Relaxed structures: Fm-3m Pd(110) on Pnma NdRhO3(100)

4 cells of Pd(110) on 1 of NdRhO3(100), with [1-10] along [001]; the film is strained by −0.3% and −3.1% in the plane and +2.0% along its normal. The learned potential PET-MAD placed the film on the substrate, for up to three pairs of terminations. DFT then relaxed up to 6 Å on each side of the interface, with the rest of the substrate held and the rest of the film rigid, and the same atoms of each slab alone.

The interface (Nd16O48Pd36Rh16), relaxed in r2SCAN+rVV10:
116
Lattice="5.3421 0 0 0 7.7688 0 0 0 50.4" pbc="T T F"
O 4.452 0.139 7.532
O 4.451 3.74 7.534
Nd 0.065 5.823 8.113
O 2.324 1.937 8.355
Rh 2.846 0.076 8.649
Rh 2.843 3.796 8.649
O 3.183 5.822 8.687
Nd 5.3 1.939 8.791
O 1.024 4.241 9.724
O 1.027 7.4 9.725
O 3.646 0.324 10.462
O 3.644 3.563 10.465
Nd 2.526 5.825 11.073
O 0.54 1.94 11.192
Rh 0.02 0.004 11.49
Rh 0.021 3.874 11.492
O 4.812 5.824 11.682
Nd 2.769 1.942 11.966
O 1.685 4.293 12.695
O 1.685 7.36 12.695
O 4.356 0.408 13.323
O 4.356 3.476 13.323
Nd 0.135 5.827 14.019
O 2.085 1.942 14.271
Rh 2.671 0 14.465
Rh 2.671 3.884 14.465
O 3.257 5.827 14.659
Nd 5.208 1.942 14.911
O 0.986 4.293 15.607
O 0.986 7.36 15.607
O 3.657 0.408 16.235
O 3.657 3.476 16.235
Nd 2.537 5.827 16.93
O 0.586 1.942 17.182
Rh 0 0 17.376
Rh 0 3.884 17.376
O 4.756 5.827 17.571
Nd 2.806 1.942 17.823
O 1.685 4.293 18.518
O 1.685 7.36 18.518
O 4.356 0.408 19.146
O 4.356 3.476 19.146
Nd 0.135 5.827 19.842
O 2.085 1.942 20.094
Rh 2.671 0 20.288
Rh 2.671 3.884 20.288
O 3.257 5.827 20.482
Nd 5.208 1.942 20.734
O 0.986 4.293 21.43
O 0.986 7.36 21.43
O 3.657 0.408 22.058
O 3.657 3.476 22.058
Nd 2.537 5.827 22.753
O 0.586 1.942 23.005
Rh 0 0 23.199
Rh 0 3.884 23.199
O 4.756 5.827 23.393
Nd 2.806 1.942 23.645
O 1.685 4.293 24.341
O 1.685 7.36 24.341
O 4.346 0.405 24.965
O 4.34 3.485 24.969
Nd 0.117 5.823 25.66
O 2.063 1.937 25.913
Rh 2.64 3.881 26.127
Rh 2.654 7.762 26.121
O 3.239 5.819 26.361
Nd 5.182 1.953 26.577
O 0.955 4.286 27.244
O 0.965 7.373 27.207
O 3.632 0.376 27.89
O 3.608 3.46 27.92
Nd 2.538 5.756 28.61
O 0.524 1.932 28.833
Rh 5.333 7.706 29.047
Rh 5.298 3.885 29.164
Nd 2.771 1.885 29.458
O 4.742 5.835 29.512
O 1.734 7.531 29.926
O 1.7 4.053 30.029
Pd 4.446 7.074 31.437
Pd 4.471 3.379 31.636
Pd 1.756 7.14 31.845
Pd 1.764 3.404 31.891
Pd 0.416 1.342 32.993
Pd 3.138 1.341 32.952
Pd 3.135 5.273 33.124
Pd 0.417 5.276 33.163
Pd 4.44 3.269 34.429
Pd 4.439 7.23 34.446
Pd 1.775 3.258 34.491
Pd 1.775 7.224 34.48
Pd 0.428 1.363 35.877
Pd 3.108 1.362 35.868
Pd 0.428 5.248 35.89
Pd 3.106 5.248 35.878
Pd 1.765 3.305 37.277
Pd 4.436 3.305 37.277
Pd 1.765 7.189 37.277
Pd 4.436 7.189 37.277
Pd 0.43 1.363 38.651
Pd 3.101 1.363 38.651
Pd 0.43 5.248 38.651
Pd 3.101 5.248 38.651
Pd 1.771 3.306 40.05
Pd 4.442 3.306 40.05
Pd 1.771 7.191 40.05
Pd 4.442 7.191 40.05
Pd 0.436 1.363 41.481
Pd 3.107 1.363 41.481
Pd 0.436 5.248 41.481
Pd 3.107 5.248 41.481
Pd 1.773 3.305 42.792
Pd 4.445 3.305 42.792
Pd 1.773 7.189 42.792
Pd 4.445 7.189 42.792

The strained slab of Fm-3m Pd(110) alone (Pd36), relaxed in r2SCAN+rVV10:
36
Lattice="5.3421 0 0 0 7.7688 0 0 0 25.6" pbc="T T F"
Pd 1.748 3.278 7.287
Pd 4.419 3.278 7.287
Pd 1.748 7.162 7.287
Pd 4.419 7.162 7.287
Pd 0.41 1.336 8.588
Pd 3.081 1.336 8.588
Pd 0.41 5.22 8.588
Pd 3.081 5.22 8.588
Pd 1.744 3.278 10.014
Pd 4.415 3.278 10.014
Pd 1.744 7.162 10.014
Pd 4.415 7.162 10.014
Pd 0.407 1.335 11.412
Pd 3.078 1.335 11.412
Pd 0.407 5.22 11.412
Pd 3.078 5.22 11.412
Pd 1.742 3.277 12.805
Pd 4.413 3.277 12.805
Pd 1.742 7.162 12.805
Pd 4.413 7.162 12.805
Pd 0.407 1.336 14.178
Pd 3.078 1.336 14.178
Pd 0.407 5.221 14.178
Pd 3.078 5.221 14.178
Pd 1.748 3.279 15.578
Pd 4.419 3.279 15.578
Pd 1.748 7.163 15.578
Pd 4.419 7.163 15.578
Pd 0.414 1.336 17.008
Pd 3.085 1.336 17.008
Pd 0.414 5.22 17.008
Pd 3.085 5.22 17.008
Pd 1.75 3.277 18.319
Pd 4.422 3.277 18.319
Pd 1.75 7.162 18.319
Pd 4.422 7.162 18.319

The interface (Nd16O48Pd36Rh16), relaxed in r2SCAN+rVV10:
116
Lattice="5.3421 0 0 0 7.7688 0 0 0 50.4" pbc="T T F"
O 4.397 0.103 7.54
O 0.737 3.733 7.511
Nd 5.318 5.808 8.199
O 2.444 1.857 8.292
O 3.002 5.692 8.659
Rh 2.789 7.741 8.686
Nd 5.215 1.9 8.767
Rh 2.333 3.689 8.76
O 0.981 7.432 9.732
O 0.996 4.467 9.971
O 3.762 3.406 10.316
O 3.641 0.295 10.484
Nd 2.575 5.853 11.146
O 0.562 1.937 11.198
Rh 0.026 0.008 11.528
Rh 0.01 3.849 11.575
O 4.814 5.814 11.745
Nd 2.803 1.961 11.969
O 1.685 4.293 12.737
O 1.685 7.36 12.737
O 4.356 0.408 13.365
O 4.356 3.476 13.365
Nd 0.135 5.827 14.06
O 2.085 1.942 14.312
Rh 2.671 0 14.506
Rh 2.671 3.884 14.506
O 3.257 5.827 14.7
Nd 5.208 1.942 14.952
O 0.986 4.293 15.648
O 0.986 7.36 15.648
O 3.657 0.408 16.276
O 3.657 3.476 16.276
Nd 2.537 5.827 16.972
O 0.586 1.942 17.224
Rh 0 0 17.418
Rh 0 3.884 17.418
O 4.756 5.827 17.612
Nd 2.806 1.942 17.864
O 1.685 4.293 18.56
O 1.685 7.36 18.56
O 4.356 0.408 19.187
O 4.356 3.476 19.187
Nd 0.135 5.827 19.883
O 2.085 1.942 20.135
Rh 2.671 0 20.329
Rh 2.671 3.884 20.329
O 3.257 5.827 20.523
Nd 5.208 1.942 20.775
O 0.986 4.293 21.471
O 0.986 7.36 21.471
O 3.657 0.408 22.099
O 3.657 3.476 22.099
Nd 2.537 5.827 22.794
O 0.586 1.942 23.046
Rh 0 0 23.241
Rh 0 3.884 23.241
O 4.756 5.827 23.435
Nd 2.806 1.942 23.687
O 1.685 4.293 24.382
O 1.685 7.36 24.382
O 4.36 0.394 24.999
O 4.376 3.475 25.001
Nd 0.112 5.806 25.777
O 2.099 1.947 25.963
Rh 2.66 0.008 26.13
Rh 2.687 3.877 26.13
O 3.195 5.827 26.345
Nd 5.222 1.907 26.611
O 0.989 7.452 27.221
O 1.084 4.239 27.367
O 3.697 3.396 27.778
O 3.617 0.4 27.925
Nd 2.555 5.811 28.629
O 4.862 5.872 28.742
O 0.429 1.983 28.985
Rh 5.25 3.984 29.115
Rh 5.29 7.755 29.118
Nd 2.696 1.913 29.402
O 1.692 7.525 29.965
O 3.442 4.058 30.185
Pd 1.636 4.146 31.418
Pd 4.455 0.104 31.634
Pd 1.756 0.05 31.893
Pd 4.409 4.032 31.901
Pd 0.463 2.098 33.044
Pd 3.114 2.067 33.047
Pd 3.12 5.935 33.136
Pd 0.443 5.904 33.15
Pd 1.81 0.133 34.499
Pd 4.483 0.137 34.465
Pd 1.82 3.973 34.482
Pd 4.489 3.977 34.555
Pd 0.493 2.043 35.906
Pd 3.162 2.045 35.91
Pd 0.494 5.949 35.914
Pd 3.162 5.946 35.914
Pd 1.835 0.111 37.311
Pd 4.506 0.111 37.311
Pd 1.835 3.995 37.311
Pd 4.506 3.995 37.311
Pd 0.5 2.054 38.685
Pd 3.171 2.054 38.685
Pd 0.5 5.939 38.685
Pd 3.171 5.939 38.685
Pd 1.841 0.113 40.084
Pd 4.512 0.113 40.084
Pd 1.841 3.997 40.084
Pd 4.512 3.997 40.084
Pd 0.506 2.054 41.515
Pd 3.177 2.054 41.515
Pd 0.506 5.939 41.515
Pd 3.177 5.939 41.515
Pd 1.843 0.111 42.826
Pd 4.514 0.111 42.826
Pd 1.843 3.995 42.826
Pd 4.514 3.995 42.826
